Relaxed structures: Pm-3m KZnF3(100) on Fm-3m Ba2MgWO6(100)

2 cells of KZnF3(100) on 1 of Ba2MgWO6(100), with [01-1] along [011]; the film is strained by +0.1% and +0.1% in the plane and +0.2% along its normal. The learned potential PET-MAD placed the film on the substrate, for up to three pairs of terminations. DFT then relaxed up to 6 Å on each side of the interface, with the rest of the substrate held and the rest of the film rigid, and the same atoms of each slab alone.

The interface (10 Ba, 30 F, 10 K, 5 Mg, 30 O, 5 W and 10 Zn atoms), relaxed in r2SCAN+rVV10:
100
Lattice="5.7104 0 0 0 5.7104 0 0 0 51.84" pbc="T T F"
O 1.333 1.329 6.766
O 4.382 1.331 6.773
Mg 2.857 2.856 6.785
O 1.334 4.377 6.772
O 4.381 4.378 6.771
W 0.002 5.709 6.947
Ba 2.858 0.002 8.727
Ba 0.002 2.855 8.729
O 0.004 5.709 8.777
O 2.855 2.853 8.869
O 1.493 1.492 10.811
O 4.216 1.49 10.811
W 2.855 2.855 10.804
O 1.493 4.217 10.811
O 4.219 4.215 10.809
Mg 5.71 5.71 10.859
O 2.855 2.855 12.74
Ba 2.855 0 12.829
Ba 0 2.855 12.829
O 0 0 12.918
W 0 0 14.848
O 1.365 1.365 14.848
O 4.346 1.365 14.848
Mg 2.855 2.855 14.848
O 1.365 4.346 14.848
O 4.346 4.346 14.848
O 0 0 16.778
Ba 2.855 0 16.867
Ba 0 2.855 16.867
O 2.855 2.855 16.955
Mg 0 0 18.886
O 1.49 1.49 18.886
O 4.22 1.49 18.886
W 2.855 2.855 18.886
O 1.49 4.22 18.886
O 4.22 4.22 18.886
O 2.855 2.855 20.813
Ba 2.856 0.001 20.904
Ba 0.001 2.856 20.904
O 0 0 20.992
W 0 0 22.907
O 1.357 1.355 22.92
O 4.355 1.356 22.921
O 1.356 4.354 22.921
O 4.354 4.355 22.921
Mg 2.855 2.856 22.978
O 0.001 0.001 24.883
Ba 2.855 0.001 24.948
Ba 0 2.856 24.948
O 2.854 2.854 24.975
Zn 0.001 0.001 26.931
Zn 2.856 2.855 26.877
F 1.41 1.404 27.03
F 4.307 1.409 27.029
F 1.406 4.303 27.03
F 4.304 4.305 27.027
F 2.859 2.856 28.928
F 0 0 28.983
K 2.861 0 29.021
K 0.002 2.857 29.022
Zn 0.003 0 30.974
F 1.429 1.434 30.977
F 4.279 1.426 30.978
Zn 2.858 2.855 30.955
F 1.437 4.283 30.977
F 4.286 4.276 30.978
F 0.003 0 32.978
K 2.858 0 32.978
K 0.003 2.855 32.978
F 2.858 2.855 32.978
Zn 0.003 0 34.999
F 1.431 1.427 34.999
F 4.286 1.427 34.999
Zn 2.858 2.855 34.999
F 1.431 4.282 34.999
F 4.286 4.282 34.999
F 0.003 0 37.02
K 2.858 0 37.02
K 0.003 2.855 37.02
F 2.858 2.855 37.02
Zn 0.003 0 39.04
F 1.431 1.427 39.04
F 4.286 1.427 39.04
Zn 2.858 2.855 39.04
F 1.431 4.282 39.04
F 4.286 4.282 39.04
K 0.002 2.854 41.019
K 2.857 5.709 41.019
F 0.003 0 41.054
F 2.858 2.855 41.054
F 1.431 1.427 43.038
F 4.285 1.429 43.038
F 1.43 4.285 43.038
F 4.286 4.282 43.038
Zn 0.001 0 43.085
Zn 2.856 2.855 43.085
K 2.858 0.002 44.905
K 0.003 2.858 44.905
F 0 0.001 45.075
F 2.855 2.856 45.075

The strained slab of Pm-3m KZnF3(100) alone (30 F, 10 K and 10 Zn atoms), relaxed in r2SCAN+rVV10:
50
Lattice="5.7104 0 0 0 5.7104 0 0 0 32" pbc="T T F"
F 1.431 1.428 6.912
F 4.286 1.428 6.912
F 1.431 4.284 6.912
F 4.286 4.284 6.912
Zn 0.004 0.001 6.992
Zn 2.859 2.856 6.992
K 2.859 0 8.907
K 0.004 2.856 8.907
F 0.004 0 8.97
F 2.859 2.855 8.97
F 1.432 1.427 10.97
F 4.287 1.427 10.97
Zn 2.86 2.854 10.984
F 1.432 4.282 10.97
F 4.287 4.282 10.97
Zn 0.004 5.71 10.984
K 0.005 2.854 12.989
F 2.86 2.854 12.989
F 0.005 5.709 12.989
K 2.86 5.709 12.989
F 1.433 1.426 15.009
F 4.288 1.426 15.009
Zn 2.86 2.854 15.009
F 1.433 4.281 15.009
F 4.288 4.281 15.009
Zn 0.005 5.709 15.009
K 0.005 2.854 17.03
F 2.86 2.854 17.03
F 0.005 5.709 17.03
K 2.86 5.709 17.03
F 1.433 1.426 19.05
F 4.288 1.426 19.05
Zn 2.86 2.854 19.05
F 1.433 4.281 19.05
F 4.288 4.281 19.05
Zn 0.005 5.709 19.05
K 0.004 2.853 21.029
K 2.859 5.708 21.029
F 2.86 2.854 21.065
F 0.005 5.709 21.065
F 1.433 1.426 23.048
F 4.287 1.428 23.049
F 1.432 4.283 23.049
F 4.288 4.281 23.048
Zn 2.858 2.854 23.095
Zn 0.003 5.709 23.095
K 2.861 0.001 24.915
K 0.005 2.857 24.915
F 0.002 0 25.085
F 2.857 2.855 25.085

The interface (10 Ba, 30 F, 10 K, 5 Mg, 30 O, 5 W and 10 Zn atoms), relaxed in r2SCAN+rVV10:
100
Lattice="5.7104 0 0 0 5.7104 0 0 0 51.84" pbc="T T F"
O 5.702 5.709 6.672
Ba 2.865 0.004 6.856
Ba 0.002 2.854 6.855
O 2.856 2.852 6.884
Mg 0 0 8.716
O 1.496 1.495 8.809
O 4.215 1.493 8.811
W 2.856 2.856 8.814
O 1.496 4.214 8.808
O 4.217 4.213 8.808
O 2.856 2.855 10.747
Ba 2.857 0.002 10.842
Ba 0 2.856 10.842
O 0.001 5.708 10.935
W 0 0 12.857
O 1.365 1.365 12.857
O 4.346 1.365 12.857
Mg 2.855 2.855 12.857
O 1.365 4.346 12.857
O 4.346 4.346 12.857
O 0 0 14.787
Ba 2.855 0 14.876
Ba 0 2.855 14.876
O 2.855 2.855 14.964
Mg 0 0 16.895
O 1.49 1.49 16.895
O 4.22 1.49 16.895
W 2.855 2.855 16.895
O 1.49 4.22 16.895
O 4.22 4.22 16.895
O 2.855 2.855 18.825
Ba 2.855 0 18.914
Ba 0 2.855 18.914
O 0 0 19.002
W 0 0 20.938
O 1.364 1.363 20.934
O 4.347 1.363 20.934
Mg 2.855 2.855 20.898
O 1.363 4.346 20.934
O 4.346 4.347 20.933
O -0.001 0 22.869
Ba 2.855 0 22.98
Ba 0 2.856 22.98
O 2.856 2.856 22.996
W 2.855 2.856 24.849
Mg 0 0.001 25.01
O 1.514 1.516 24.965
O 4.196 1.515 24.966
O 1.514 4.197 24.965
O 4.196 4.196 24.966
F 0.003 0.001 26.989
K 2.855 0.001 27.009
K 0 2.857 27.011
F 2.854 2.857 26.98
Zn 0.001 0.002 28.988
F 1.433 1.436 29.011
F 4.278 1.433 29.009
Zn 2.857 2.857 29.027
F 1.435 4.28 29.01
F 4.28 4.278 29.008
F 0.001 0.001 31.009
K 2.856 0.002 31.021
K 0.002 2.858 31.019
F 2.858 2.857 31.027
Zn 0.002 0.002 33.028
F 1.43 1.43 33.028
F 4.285 1.43 33.028
Zn 2.857 2.857 33.028
F 1.43 4.285 33.028
F 4.285 4.285 33.028
F 0.002 0.002 35.049
K 2.857 0.002 35.049
K 0.002 2.857 35.049
F 2.857 2.857 35.049
Zn 0.002 0.002 37.069
F 1.43 1.43 37.069
F 4.285 1.43 37.069
Zn 2.857 2.857 37.069
F 1.43 4.285 37.069
F 4.285 4.285 37.069
F 0.002 0.002 39.09
K 2.857 0.002 39.09
K 0.002 2.857 39.09
F 2.857 2.857 39.09
Zn 0 0.002 41.099
F 1.429 1.428 41.102
F 4.283 1.432 41.103
Zn 2.855 2.857 41.099
F 1.428 4.288 41.103
F 4.284 4.284 41.102
F 0.001 0.002 43.112
F 2.856 2.857 43.112
K 2.856 0.004 43.181
K 0 2.859 43.181
Zn 5.71 0.005 45.099
Zn 2.854 2.861 45.099
F 1.428 1.434 45.164
F 4.28 1.432 45.164
F 1.425 4.288 45.164
F 4.284 4.289 45.164

The strained slab of Pm-3m KZnF3(100) alone (30 F, 10 K and 10 Zn atoms), relaxed in r2SCAN+rVV10:
50
Lattice="5.7104 0 0 0 5.7104 0 0 0 32" pbc="T T F"
F 0.001 0.004 6.915
F 2.856 2.859 6.915
K 2.858 0.005 7.084
K 0.002 2.86 7.084
Zn 0.001 0.003 8.904
Zn 2.857 2.858 8.904
F 1.431 1.43 8.951
F 4.285 1.432 8.95
F 1.43 4.287 8.95
F 4.287 4.285 8.951
F 0.003 0.003 10.935
F 2.858 2.858 10.935
K 2.859 0.003 10.969
K 0.004 2.858 10.969
Zn 0.004 0.003 12.949
F 1.431 1.43 12.949
F 4.286 1.43 12.949
Zn 2.859 2.858 12.949
F 1.431 4.285 12.949
F 4.286 4.285 12.949
F 0.004 0.003 14.97
K 2.859 0.003 14.97
K 0.004 2.858 14.97
F 2.859 2.858 14.97
Zn 0.004 0.003 16.991
F 1.431 1.43 16.991
F 4.286 1.43 16.991
Zn 2.859 2.858 16.991
F 1.431 4.285 16.991
F 4.286 4.285 16.991
F 0.004 0.003 19.011
K 2.859 0.003 19.011
K 0.004 2.858 19.011
F 2.859 2.858 19.011
Zn 0.001 0.003 21.02
F 1.43 1.429 21.024
F 4.284 1.433 21.024
Zn 2.857 2.858 21.02
F 1.429 4.288 21.024
F 4.286 4.284 21.024
F 0.002 0.003 23.034
F 2.857 2.858 23.034
K 2.857 0.004 23.102
K 0.002 2.859 23.102
Zn 0.001 0.006 25.02
Zn 2.856 2.861 25.02
F 1.43 1.435 25.085
F 4.281 1.433 25.085
F 1.426 4.288 25.085
F 4.285 4.29 25.085

The interface (10 Ba, 30 F, 10 K, 5 Mg, 30 O, 5 W and 10 Zn atoms), relaxed in r2SCAN+rVV10:
100
Lattice="5.7104 0 0 0 5.7104 0 0 0 51.84" pbc="T T F"
O 5.702 5.709 6.6
Ba 2.865 0.004 6.784
Ba 0.002 2.854 6.784
O 2.856 2.852 6.813
Mg 0 0 8.644
O 1.496 1.495 8.738
O 4.215 1.493 8.74
W 2.856 2.856 8.743
O 1.496 4.214 8.737
O 4.217 4.213 8.736
O 2.856 2.855 10.675
Ba 2.857 0.002 10.771
Ba 0 2.856 10.771
O 0.001 5.708 10.864
W 0 0 12.786
O 1.365 1.365 12.786
O 4.346 1.365 12.786
Mg 2.855 2.855 12.786
O 1.365 4.346 12.786
O 4.346 4.346 12.786
O 0 0 14.716
Ba 2.855 0 14.804
Ba 0 2.855 14.804
O 2.855 2.855 14.893
Mg 0 0 16.823
O 1.49 1.49 16.823
O 4.22 1.49 16.823
W 2.855 2.855 16.823
O 1.49 4.22 16.823
O 4.22 4.22 16.823
Ba 2.855 0 18.842
Ba 0 2.855 18.842
O 2.855 2.855 18.753
O 0 0 18.931
Mg 2.855 2.855 20.826
W -0.001 0 20.866
O 1.362 1.362 20.851
O 4.346 1.364 20.874
O 1.363 4.347 20.874
O 4.348 4.348 20.85
O 5.709 0 22.798
Ba 2.854 0 22.923
O 2.854 2.855 22.92
Ba 5.709 2.855 22.923
O 1.523 1.524 24.756
W 2.854 2.856 24.772
O 4.185 4.186 24.757
Mg 5.709 0.001 24.9
O 4.194 1.513 25.034
O 1.512 4.197 25.034
F 2.852 2.854 26.929
F 5.707 5.71 26.892
Zn 4.301 1.402 27.104
Zn 1.399 4.303 27.104
F 5.706 2.853 27.312
F 2.851 5.708 27.311
K 1.425 1.427 29.117
F 4.278 1.425 29.109
F 1.42 4.283 29.109
K 4.275 4.278 29.118
F 2.847 0 31.13
Zn 4.277 1.425 31.124
F 2.85 2.855 31.111
F 5.705 2.852 31.13
Zn 1.421 4.281 31.124
F 5.702 5.707 31.113
K 1.421 1.426 33.132
F 4.276 1.426 33.132
F 1.421 4.281 33.132
K 4.276 4.281 33.132
Zn 4.276 1.426 35.153
F 2.849 2.853 35.153
F 5.704 2.853 35.153
Zn 1.421 4.281 35.153
F 2.849 5.709 35.153
F 5.704 5.709 35.153
K 1.421 1.426 37.173
F 4.276 1.426 37.173
F 1.421 4.281 37.173
K 4.276 4.281 37.173
Zn 4.276 1.426 39.194
F 2.849 2.853 39.194
F 5.704 2.853 39.194
Zn 1.421 4.281 39.194
F 2.849 5.709 39.194
F 5.704 5.709 39.194
K 1.42 1.425 41.172
F 4.276 1.426 41.208
F 1.421 4.281 41.208
K 4.275 4.28 41.172
F 5.703 0 43.192
Zn 4.274 1.426 43.238
F 2.848 2.855 43.192
F 5.704 2.853 43.192
Zn 1.419 4.281 43.238
F 2.849 5.708 43.192
K 1.421 1.428 45.059
K 4.276 4.284 45.059
F 4.273 1.427 45.228
F 1.418 4.282 45.228
